Relaxed crystal structures

MgFeF5 (C2/c), relaxed in r2SCAN+U:
{"group": "C2/c", "cell": {"a": 8.471, "b": 6.109, "c": 7.419, "beta": 116.49}, "sites": [["Mg", "4e", 0, 0.4712, 0.25], ["Fe", "4a", 0, 0, 0], ["F", "4e", 0, 0.1228, 0.25], ["F", "8f", 0.0236, 0.304, 0.9521], ["F", "8f", 0.2475, 0.0404, 0.6368]]}

FeF3 (Im-3), relaxed in HSE06:
{"group": "Im-3", "cell": {"a": 7.662}, "sites": [["Fe", "8c", 0.25, 0.25, 0.25], ["F", "24g", 0, 0.2686, 0.2296]]}

Fe2F7 (I4/mmm), relaxed in r2SCAN+U:
{"group": "I4/mmm", "cell": {"a": 7.729, "c": 7.718}, "sites": [["Fe", "8f", 0.25, 0.25, 0.25], ["F", "8h", 0.2311, 0.2311, 0], ["F", "16n", 0, 0.2572, 0.2799], ["F", "4e", 0, 0, 0.0899]]}

Fe4F13 (P4/mmm), relaxed in r2SCAN+U:
{"group": "P4/mmm", "cell": {"a": 7.69, "c": 7.657}, "sites": [["Fe", "8r", 0.2509, 0.2509, 0.2519], ["F", "4j", 0.2308, 0.2308, 0], ["F", "4k", 0.2809, 0.2809, 0.5], ["F", "8s", 0.2584, 0, 0.2859], ["F", "8t", 0.2497, 0.5, 0.2242], ["F", "2g", 0, 0, 0.0907]]}

Fe4F13 (P-4m2), relaxed in r2SCAN+U:
{"group": "P-4m2", "cell": {"a": 7.325, "c": 10.369}, "sites": [["Fe", "4j", 0.2506, 0, 0.6248], ["Fe", "4k", 0.2498, 0.5, 0.1248], ["F", "2e", 0, 0, 0.3134], ["F", "4i", 0.1849, 0.1849, 0.5], ["F", "2f", 0.5, 0.5, 0.1867], ["F", "4h", 0.3149, 0.3149, 0], ["F", "2g", 0, 0.5, 0.4358], ["F", "2g", 0, 0.5, 0.0649], ["F", "8l", 0.1858, 0.3144, 0.2503], ["F", "2e", 0, 0, 0.0677]]}

Fe4F13 (R-3m), relaxed in r2SCAN+U:
{"group": "R-3m", "cell": {"a": 10.85, "c": 13.607}, "sites": [["Fe", "6c", 0, 0, 0.2381], ["Fe", "18h", 0.1637, 0.8363, 0.5871], ["F", "6c", 0, 0, 0.4489], ["F", "18f", 0.2549, 0, 0], ["F", "18g", 0.2468, 0, 0.5], ["F", "18h", 0.0839, 0.9161, 0.1577], ["F", "18h", 0.0858, 0.9142, 0.6815]]}
